Relaxed structures: Pm-3m SrTiO3(100) on Fm-3m PbS(100)

5 cells of SrTiO3(100) on 4 of PbS(100), with [02-1] along [011]; the film is strained by −3.6% and −3.6% in the plane and +2.6% along its normal. The learned potential PET-MAD placed the film on the substrate, for up to three pairs of terminations. DFT then relaxed up to 6 Å on each side of the interface, with the rest of the substrate held and the rest of the film rigid, and the same atoms of each slab alone.

The strained slab of Pm-3m SrTiO3(100) alone (75 O, 25 Sr and 25 Ti atoms), relaxed in r2SCAN+rVV10:
125
Lattice="8.4066 0 0 0 8.4066 0 0 0 32" pbc="T T F"
O 0.888 0.396 7.015
O 6.773 1.236 7.016
O 4.251 2.077 7.015
O 1.729 2.917 7.016
O 7.614 3.758 7.015
O 5.092 4.598 7.016
O 2.57 5.44 7.015
O 0.048 6.28 7.016
O 5.932 7.121 7.015
O 3.411 7.961 7.016
Ti 5.09 0.397 7.126
Ti 0.046 2.078 7.126
Ti 3.409 3.76 7.126
Ti 6.771 5.441 7.126
Ti 1.727 7.122 7.126
Sr 2.568 1.237 8.912
Sr 5.931 2.919 8.912
Sr 0.887 4.6 8.912
Sr 4.25 6.281 8.912
Sr 7.612 7.963 8.912
O 5.09 0.396 9.008
O 0.046 2.077 9.008
O 3.409 3.759 9.008
O 6.772 5.44 9.008
O 1.728 7.121 9.008
O 0.887 0.396 11.007
Ti 5.09 0.397 11.02
O 6.772 1.236 11.007
Ti 0.046 2.078 11.02
O 4.249 2.077 11.007
O 1.728 2.917 11.007
Ti 3.409 3.76 11.02
O 7.612 3.759 11.007
O 5.091 4.599 11.007
O 2.568 5.44 11.007
Ti 6.771 5.441 11.02
O 0.047 6.28 11.007
Ti 1.727 7.122 11.02
O 5.931 7.121 11.007
O 3.409 7.961 11.007
O 5.09 0.396 12.996
Sr 2.568 1.237 12.996
O 0.046 2.078 12.996
Sr 5.931 2.918 12.996
O 3.409 3.759 12.996
Sr 0.887 4.6 12.996
O 6.771 5.44 12.996
Sr 4.249 6.281 12.996
O 1.727 7.122 12.996
Sr 7.612 7.963 12.996
O 0.887 0.396 14.999
Ti 5.09 0.396 14.999
O 6.771 1.237 14.999
Ti 0.046 2.078 14.999
O 4.249 2.078 14.999
O 1.727 2.918 14.999
Ti 3.409 3.759 14.999
O 7.612 3.759 14.999
O 5.09 4.6 14.999
O 2.568 5.44 14.999
Ti 6.771 5.44 14.999
O 0.046 6.281 14.999
Ti 1.727 7.122 14.999
O 5.931 7.122 14.999
O 3.409 7.963 14.999
O 5.09 0.396 17.002
Sr 2.568 1.237 17.002
O 0.046 2.078 17.002
Sr 5.931 2.918 17.002
O 3.409 3.759 17.002
Sr 0.887 4.6 17.002
O 6.771 5.44 17.002
Sr 4.249 6.281 17.002
O 1.727 7.122 17.002
Sr 7.612 7.963 17.002
O 0.887 0.396 19.005
Ti 5.09 0.396 19.005
O 6.771 1.237 19.005
Ti 0.046 2.078 19.005
O 4.249 2.078 19.005
O 1.727 2.918 19.005
Ti 3.409 3.759 19.005
O 7.612 3.759 19.005
O 5.09 4.6 19.005
O 2.568 5.44 19.005
Ti 6.771 5.44 19.005
O 0.046 6.281 19.005
Ti 1.727 7.122 19.005
O 5.931 7.122 19.005
O 3.409 7.963 19.005
O 5.09 0.396 20.989
Sr 2.571 1.238 20.961
O 0.045 2.077 20.989
Sr 5.934 2.919 20.961
O 3.408 3.758 20.989
Sr 0.89 4.6 20.961
O 6.771 5.44 20.989
Sr 4.253 6.282 20.961
O 1.727 7.121 20.989
Sr 7.615 7.963 20.961
O 0.883 0.394 22.996
Ti 5.092 0.397 23.034
O 6.771 1.234 22.995
Ti 0.048 2.078 23.034
O 4.246 2.075 22.996
O 1.726 2.915 22.995
Ti 3.411 3.76 23.034
O 7.608 3.756 22.996
O 5.089 4.597 22.995
O 2.564 5.438 22.996
Ti 6.774 5.441 23.034
O 0.045 6.278 22.995
Ti 1.73 7.122 23.034
O 5.927 7.119 22.996
O 3.408 7.959 22.995
Sr 2.571 1.239 24.835
Sr 5.934 2.92 24.835
Sr 0.89 4.602 24.835
Sr 4.253 6.283 24.835
Sr 7.615 7.964 24.835
O 5.09 0.395 24.994
O 0.046 2.076 24.994
O 3.409 3.757 24.994
O 6.771 5.439 24.994
O 1.727 7.12 24.994

The interface (75 O, 32 Pb, 32 S, 25 Sr and 25 Ti atoms), relaxed in r2SCAN+rVV10:
189
Lattice="8.4066 0 0 0 8.4066 0 0 0 56" pbc="T T F"
S 0.006 0.008 7.136
S 4.209 0.008 7.136
Pb 2.106 2.104 7.089
Pb 6.309 2.104 7.089
S 0.006 4.211 7.136
S 4.209 4.211 7.136
Pb 2.106 6.307 7.089
Pb 6.309 6.307 7.089
S 2.107 2.099 9.866
S 6.31 2.099 9.866
Pb 0.003 4.201 9.91
Pb 4.206 4.201 9.91
S 2.107 6.302 9.866
S 6.31 6.302 9.866
Pb 0.003 8.404 9.91
Pb 4.206 8.404 9.91
S 0 0 13.019
S 4.203 0 13.019
Pb 2.102 2.102 13.019
Pb 6.305 2.102 13.019
S 0 4.203 13.019
S 4.203 4.203 13.019
Pb 2.102 6.305 13.019
Pb 6.305 6.305 13.019
Pb 0 0 15.992
Pb 4.203 0 15.992
S 2.102 2.102 15.992
S 6.305 2.102 15.992
Pb 0 4.203 15.992
Pb 4.203 4.203 15.992
S 2.102 6.305 15.992
S 6.305 6.305 15.992
S 0 0 18.964
S 4.203 0 18.964
Pb 2.102 2.102 18.964
Pb 6.305 2.102 18.964
S 0 4.203 18.964
S 4.203 4.203 18.964
Pb 2.102 6.305 18.964
Pb 6.305 6.305 18.964
Pb 0 0 21.936
Pb 4.203 0 21.936
S 2.102 2.102 21.936
S 6.305 2.102 21.936
Pb 0 4.203 21.936
Pb 4.203 4.203 21.936
S 2.102 6.305 21.936
S 6.305 6.305 21.936
S 4.207 4.195 24.835
Pb 2.153 2.138 25.002
Pb 6.271 2.151 24.981
Pb 2.139 6.245 25.013
Pb 6.25 6.266 24.991
S 0.007 8.403 25.016
S 8.394 4.19 25.072
S 4.201 8.388 25.068
Pb 0.035 0.038 27.685
Pb 4.268 0.019 27.799
S 2.148 2.033 27.838
S 6.291 2.072 27.827
Pb 8.347 4.305 27.808
S 2.024 6.231 27.845
S 6.297 6.306 27.834
Pb 4.165 4.131 28.137
O 4.153 4.04 30.394
O 5.809 0.562 30.933
O 0.699 2.325 30.948
O 7.608 5.65 30.936
Sr 3.254 1.541 30.967
Sr 6.631 3.116 30.954
Sr 1.681 4.893 30.979
Sr 5.033 6.497 30.969
O 2.487 7.466 30.955
Sr 8.351 8.194 31.091
Ti 5.813 0.635 32.83
Ti 0.774 2.338 32.834
O 4.955 2.344 32.765
O 2.487 3.202 32.769
O 5.815 4.81 32.775
O 3.346 5.671 32.784
Ti 7.524 5.665 32.832
Ti 2.486 7.383 32.84
O 7.497 1.484 32.943
O 0.801 6.524 32.938
O 6.669 7.353 32.924
O 1.632 0.659 32.955
O 8.356 4.004 33.012
O 4.153 8.208 33.014
Ti 4.152 4.008 33.063
O 5.823 0.678 34.939
O 0.823 2.334 34.944
O 4.152 4.001 34.889
O 7.475 5.68 34.938
Sr 5.02 6.592 34.948
O 2.477 7.331 34.945
Sr 8.352 8.208 34.926
Sr 3.28 1.419 34.952
Sr 6.737 3.135 34.95
Sr 1.564 4.875 34.95
O 1.628 0.642 36.922
Ti 5.831 0.642 36.922
O 7.513 1.483 36.922
Ti 0.787 2.324 36.922
O 4.991 2.324 36.922
O 2.469 3.164 36.922
Ti 4.15 4.005 36.922
O 8.353 4.005 36.922
O 5.831 4.845 36.922
O 3.309 5.686 36.922
Ti 7.513 5.686 36.922
O 0.787 6.527 36.922
Ti 2.469 7.367 36.922
O 6.672 7.367 36.922
O 4.15 8.208 36.922
O 5.831 0.642 38.925
Sr 3.309 1.483 38.925
O 0.787 2.324 38.925
Sr 6.672 3.164 38.925
O 4.15 4.005 38.925
Sr 1.628 4.845 38.925
O 7.513 5.686 38.925
Sr 4.991 6.527 38.925
O 2.469 7.367 38.925
Sr 8.353 8.208 38.925
O 1.628 0.642 40.928
Ti 5.831 0.642 40.928
O 7.513 1.483 40.928
Ti 0.787 2.324 40.928
O 4.991 2.324 40.928
O 2.469 3.164 40.928
Ti 4.15 4.005 40.928
O 8.353 4.005 40.928
O 5.831 4.845 40.928
O 3.309 5.686 40.928
Ti 7.513 5.686 40.928
O 0.787 6.527 40.928
Ti 2.469 7.367 40.928
O 6.672 7.367 40.928
O 4.15 8.208 40.928
O 5.831 0.642 42.93
Sr 3.309 1.483 42.93
O 0.787 2.324 42.93
Sr 6.672 3.164 42.93
O 4.15 4.005 42.93
Sr 1.628 4.845 42.93
O 7.513 5.686 42.93
Sr 4.991 6.527 42.93
O 2.469 7.367 42.93
Sr 8.353 8.208 42.93
O 1.633 0.643 44.924
Ti 5.827 0.642 44.902
O 7.516 1.48 44.924
Ti 0.783 2.324 44.902
O 4.996 2.324 44.924
O 2.472 3.161 44.924
Ti 4.145 4.005 44.902
O 8.358 4.006 44.924
O 5.835 4.842 44.924
O 3.314 5.687 44.924
Ti 7.508 5.686 44.902
O 0.791 6.524 44.924
Ti 2.464 7.368 44.902
O 6.677 7.368 44.924
O 4.154 8.205 44.924
O 5.832 0.641 46.913
O 0.788 2.322 46.913
O 4.151 4.004 46.913
O 7.514 5.685 46.913
O 2.47 7.366 46.913
Sr 3.311 1.483 46.998
Sr 6.673 3.164 46.998
Sr 1.629 4.845 46.998
Sr 4.992 6.527 46.998
Sr 8.354 8.208 46.998
Ti 5.832 0.641 48.793
Ti 0.788 2.322 48.793
Ti 4.151 4.003 48.793
Ti 7.514 5.685 48.793
Ti 2.47 7.366 48.793
O 1.631 0.641 48.922
O 7.516 1.483 48.915
O 4.994 2.323 48.922
O 2.472 3.164 48.915
O 8.357 4.004 48.922
O 5.835 4.845 48.915
O 3.313 5.685 48.922
O 0.79 6.527 48.915
O 6.676 7.367 48.922
O 4.153 8.208 48.915

The strained slab of Pm-3m SrTiO3(100) alone (75 O, 25 Sr and 25 Ti atoms), relaxed in r2SCAN+rVV10:
125
Lattice="8.4066 0 0 0 8.4066 0 0 0 32" pbc="T T F"
O 5.831 0.638 7
O 0.787 2.32 7
O 4.149 4.001 7
O 7.512 5.682 7
O 2.468 7.364 7
Sr 3.309 1.48 7.161
Sr 6.672 3.162 7.161
Sr 1.628 4.843 7.161
Sr 4.99 6.524 7.161
Sr 8.353 8.206 7.161
O 1.627 0.638 9
Ti 5.831 0.639 8.961
O 7.512 1.478 9
Ti 0.787 2.321 8.961
O 4.989 2.32 9
O 2.468 3.16 9
Ti 4.149 4.002 8.961
O 8.352 4.001 9
O 5.831 4.841 9
O 3.308 5.682 9
Ti 7.512 5.683 8.961
O 0.787 6.522 9
Ti 2.468 7.365 8.961
O 6.671 7.364 9
O 4.15 8.204 9
O 5.83 0.639 11.003
Sr 3.309 1.48 11.032
O 0.786 2.32 11.003
Sr 6.672 3.161 11.032
O 4.149 4.002 11.003
Sr 1.628 4.843 11.032
O 7.512 5.683 11.003
Sr 4.991 6.524 11.032
O 2.468 7.364 11.003
Sr 8.353 8.205 11.032
O 1.627 0.639 12.993
Ti 5.831 0.639 12.993
O 7.512 1.48 12.993
Ti 0.787 2.321 12.993
O 4.99 2.321 12.993
O 2.468 3.161 12.993
Ti 4.149 4.002 12.993
O 8.352 4.002 12.993
O 5.831 4.843 12.993
O 3.309 5.683 12.993
Ti 7.512 5.683 12.993
O 0.787 6.524 12.993
Ti 2.468 7.365 12.993
O 6.671 7.365 12.993
O 4.149 8.205 12.993
O 5.831 0.639 14.996
Sr 3.309 1.48 14.996
O 0.787 2.321 14.996
Sr 6.671 3.161 14.996
O 4.149 4.002 14.996
Sr 1.627 4.843 14.996
O 7.512 5.683 14.996
Sr 4.99 6.524 14.996
O 2.468 7.365 14.996
Sr 8.352 8.205 14.996
O 1.627 0.639 16.998
Ti 5.831 0.639 16.998
O 7.512 1.48 16.998
Ti 0.787 2.321 16.998
O 4.99 2.321 16.998
O 2.468 3.161 16.998
Ti 4.149 4.002 16.998
O 8.352 4.002 16.998
O 5.831 4.843 16.998
O 3.309 5.683 16.998
Ti 7.512 5.683 16.998
O 0.787 6.524 16.998
Ti 2.468 7.365 16.998
O 6.671 7.365 16.998
O 4.149 8.205 16.998
O 5.831 0.639 19.001
Sr 3.309 1.48 19.001
O 0.787 2.321 19.001
Sr 6.671 3.161 19.001
O 4.149 4.002 19.001
Sr 1.627 4.843 19.001
O 7.512 5.683 19.001
Sr 4.99 6.524 19.001
O 2.468 7.365 19.001
Sr 8.352 8.205 19.001
O 1.632 0.64 20.995
Ti 5.826 0.639 20.972
O 7.516 1.477 20.995
Ti 0.782 2.321 20.972
O 4.995 2.321 20.995
O 2.471 3.158 20.995
Ti 4.145 4.002 20.972
O 8.358 4.003 20.995
O 5.834 4.839 20.995
O 3.314 5.684 20.995
Ti 7.507 5.683 20.972
O 0.79 6.521 20.995
Ti 2.463 7.365 20.972
O 6.676 7.365 20.995
O 4.153 8.202 20.995
O 5.832 0.638 22.984
O 0.788 2.319 22.984
O 4.15 4.001 22.984
O 7.513 5.682 22.984
O 2.469 7.363 22.984
Sr 3.31 1.48 23.069
Sr 6.672 3.161 23.069
Sr 1.628 4.843 23.069
Sr 4.991 6.524 23.069
Sr 8.354 8.205 23.069
Ti 5.832 0.638 24.864
Ti 0.788 2.319 24.864
Ti 4.15 4 24.864
Ti 7.513 5.682 24.864
Ti 2.469 7.363 24.864
O 1.631 0.638 24.993
O 7.515 1.48 24.986
O 4.993 2.32 24.993
O 2.471 3.161 24.986
O 8.356 4.001 24.993
O 5.834 4.842 24.986
O 3.312 5.682 24.993
O 0.79 6.524 24.986
O 6.675 7.364 24.993
O 4.152 8.205 24.986
